Relaxed surfaces of Sr (Im-3m)

Miller indices refer to the conventional cell with roughly a = 4.9 Å. A slab's termination, or an adsorbate's site, needn't be the most stable one. Unless it was free, the lattice is the bulk crystal's, which may come from another functional.

A (110) slab (Sr5), relaxed in r2SCAN+rVV10:
5
Lattice="4.1359 0 0 -1.3786 3.8994 0 0 0 28.9078" pbc="T T F"
Sr 0 0 7.804
Sr 1.379 1.95 11.09
Sr 0 0 14.454
Sr 1.379 1.95 17.817
Sr 0 0 21.104

A (310) slab (Sr20), relaxed in r2SCAN+rVV10:
20
Lattice="4.7757 0 0 0 15.1021 0 0 0 30.5021" pbc="T T F"
Sr 0 0.573 7.694
Sr 2.388 12.357 9.071
Sr 0 4.682 9.195
Sr 0 9.021 10.561
Sr 2.388 1.612 10.82
Sr 0 13.612 12.107
Sr 2.388 6.053 12.378
Sr 2.388 10.6 13.652
Sr 0 3.002 13.784
Sr 2.388 15.003 15.167
Sr 0 7.651 15.335
Sr 2.388 4.55 16.718
Sr 0 12.053 16.85
Sr 0 1.498 18.124
Sr 2.388 9.041 18.395
Sr 0 5.939 19.683
Sr 2.388 13.632 19.941
Sr 2.388 2.869 21.307
Sr 0 10.296 21.431
Sr 2.388 6.978 22.808

A (211) slab (Sr16), relaxed in r2SCAN+rVV10 with the first 6 atoms held:
16
Lattice="4.1359 0 0 0 13.5078 0 0 0 30.9974" pbc="T T F"
Sr 0 3.377 13.549
Sr 0 10.131 13.549
Sr 1.379 0 15.499
Sr 1.379 6.754 15.499
Sr 2.757 3.377 17.448
Sr 2.757 10.131 17.448
Sr 3.879 0 7.903
Sr 1.422 3.416 9.683
Sr 1.422 10.091 9.683
Sr 2.626 0 11.631
Sr 3.07 6.754 11.631
Sr 3.823 0 19.367
Sr 0.131 6.754 19.366
Sr 1.335 3.338 21.315
Sr 1.335 10.17 21.315
Sr 3.014 6.754 23.094

A (100) slab (Sr7), relaxed in r2SCAN+rVV10:
7
Lattice="4.7757 0 0 0 4.7757 0 0 0 29.7272" pbc="T T F"
Sr 0 0 7.551
Sr 2.388 2.388 10.066
Sr 0 0 12.448
Sr 2.388 2.388 14.864
Sr 0 0 17.279
Sr 2.388 2.388 19.661
Sr 0 0 22.176

A (431) slab (Sr34), relaxed in r2SCAN+rVV10:
34
Lattice="4.1359 0 0 -1.3786 28.1187 0 0 0 31.3221" pbc="T T F"
Sr 3.896 0.152 7.913
Sr -0.128 24.431 8.715
Sr 2.621 10.329 8.783
Sr 0.059 6.516 9.575
Sr 1.297 20.564 9.635
Sr 2.824 16.73 10.511
Sr 1.642 2.776 10.608
Sr 0.33 12.989 11.464
Sr 1.246 27.041 11.491
Sr 1.384 9.179 12.393
Sr 2.636 23.246 12.368
Sr -0.091 19.462 13.299
Sr 2.879 5.472 13.35
Sr 1.397 15.717 14.244
Sr -0.025 1.619 14.261
Sr 2.831 11.925 15.17
Sr -0.109 25.913 15.176
Sr 0.109 8.154 16.146
Sr 1.305 22.142 16.153
Sr 1.403 4.329 17.061
Sr 2.739 18.35 17.078
Sr 2.635 0.476 17.972
Sr 0.091 14.604 18.023
Sr 2.752 24.888 18.929
Sr 1.5 10.821 18.954
Sr 2.89 7.026 19.831
Sr -0.33 21.078 19.858
Sr 3.873 3.172 20.714
Sr 1.312 17.337 20.811
Sr 2.839 13.502 21.687
Sr -0.059 27.551 21.747
Sr 1.515 23.737 22.539
Sr 0.128 9.636 22.607
Sr 1.619 5.796 23.409

A (431) slab (Sr17), relaxed in r2SCAN+rVV10:
17
Lattice="4.1359 0 0 1.3786 14.0593 0 0 0 30.3855" pbc="T T F"
Sr 3.945 0.075 7.878
Sr 2.717 10.317 8.706
Sr 4.201 6.47 9.604
Sr 1.677 2.729 10.551
Sr 4.06 12.954 11.467
Sr 1.344 9.192 12.378
Sr 2.788 5.444 13.334
Sr 4.134 1.615 14.22
Sr 2.757 11.896 15.193
Sr 4.137 8.118 16.166
Sr 1.347 4.289 17.052
Sr 2.792 0.541 18.007
Sr 1.454 10.839 18.919
Sr 2.459 7.005 19.834
Sr 4.071 3.263 20.782
Sr 2.797 13.475 21.68
Sr 4.327 9.658 22.507

A (210) slab (Sr15), relaxed in r2SCAN+rVV10:
15
Lattice="4.7757 0 0 0 10.6788 0 0 0 30.3504" pbc="T T F"
Sr 0 0.502 7.699
Sr 2.388 7.782 8.758
Sr 0 4.307 9.742
Sr 2.388 1.064 11.004
Sr 0 8.536 11.979
Sr 2.388 5.334 12.973
Sr 0 2.171 14.157
Sr 2.388 9.611 15.175
Sr 0 6.372 16.194
Sr 2.388 3.209 17.378
Sr 0 0.007 18.372
Sr 2.388 7.479 19.346
Sr 0 4.236 20.609
Sr 2.388 0.761 21.592
Sr 0 8.041 22.652

A (210) slab (Sr30), relaxed in r2SCAN+rVV10:
30
Lattice="4.7757 0 0 0 21.3577 0 0 0 31.4182" pbc="T T F"
Sr 0 0.671 7.648
Sr 2.388 18.602 8.657
Sr 2.388 7.868 8.88
Sr 0 15.164 9.713
Sr 0 4.414 9.83
Sr 2.388 11.744 10.833
Sr 2.388 1.106 10.969
Sr 0 19.223 11.907
Sr 0 8.545 12.161
Sr 2.388 16.008 12.906
Sr 2.388 5.339 13.09
Sr 0 2.139 14.125
Sr 0 12.843 14.067
Sr 2.388 20.257 15.119
Sr 2.388 9.688 15.3
Sr 0 17.009 16.118
Sr 0 6.44 16.3
Sr 2.388 3.201 17.293
Sr 2.388 13.855 17.351
Sr 0 0.001 18.329
Sr 0 10.689 18.513
Sr 2.388 18.152 19.257
Sr 2.388 7.474 19.511
Sr 0 4.233 20.45
Sr 0 14.953 20.585
Sr 2.388 0.925 21.588
Sr 2.388 11.533 21.705
Sr 0 18.829 22.538
Sr 0 8.095 22.762
Sr 2.388 4.669 23.77

A (321) slab (Sr12), relaxed in r2SCAN+rVV10 with the first 4 atoms held:
12
Lattice="4.1359 0 0 -1.3786 10.3167 0 0 0 29.44" pbc="T T F"
Sr 2.757 5.895 12.805
Sr 0 2.211 14.082
Sr 0 8.843 15.358
Sr 1.379 5.158 16.635
Sr 3.974 0.018 7.886
Sr 0.047 6.609 9.004
Sr 1.661 2.943 10.286
Sr 1.308 9.539 11.562
Sr 2.828 1.514 17.878
Sr 2.475 8.11 19.154
Sr -0.047 4.445 20.436
Sr 1.54 0.719 21.554

A (211) slab (Sr8), relaxed in r2SCAN+rVV10:
8
Lattice="4.1359 0 0 0 6.7539 0 0 0 29.0478" pbc="T T F"
Sr 0.136 0 7.979
Sr 2 3.377 9.621
Sr 2.675 0 11.741
Sr 0.193 3.377 13.441
Sr 1.186 0 15.607
Sr 2.839 3.377 17.307
Sr 3.514 0 19.427
Sr 1.243 3.377 21.068

A (321) slab (Sr24), relaxed in r2SCAN+rVV10 with the first 10 atoms held:
24
Lattice="4.1359 0 0 1.3786 20.6335 0 0 0 30.7164" pbc="T T F"
Sr 2.757 5.895 12.805
Sr 1.379 16.212 12.805
Sr 4.136 2.211 14.082
Sr 2.757 12.527 14.082
Sr 4.136 8.843 15.358
Sr 2.757 19.16 15.358
Sr 1.379 5.158 16.635
Sr 4.136 15.475 16.635
Sr 2.757 1.474 17.911
Sr 1.379 11.791 17.911
Sr 3.891 0.081 7.852
Sr 2.721 17.011 9.042
Sr 4.024 6.615 9.074
Sr 1.597 2.972 10.279
Sr 4.204 13.26 10.3
Sr 1.661 9.568 11.533
Sr 4.088 19.89 11.563
Sr 2.805 8.112 19.154
Sr 5.232 18.435 19.184
Sr 3.918 4.397 20.438
Sr 2.689 14.743 20.417
Sr 1.49 0.754 21.643
Sr 4.172 10.992 21.674
Sr 1.623 7.289 22.864

A (310) slab (Sr10), relaxed in r2SCAN+rVV10:
10
Lattice="4.7757 0 0 -2.3879 7.5511 0 0 0 28.9919" pbc="T T F"
Sr 0 0.319 7.757
Sr 0 4.511 9.024
Sr 2.388 1.559 10.858
Sr 2.388 5.993 12.095
Sr 0 3.08 13.836
Sr 0 7.492 15.156
Sr 2.388 4.579 16.897
Sr 0 1.461 18.134
Sr 0 6.061 19.968
Sr 2.388 2.702 21.235
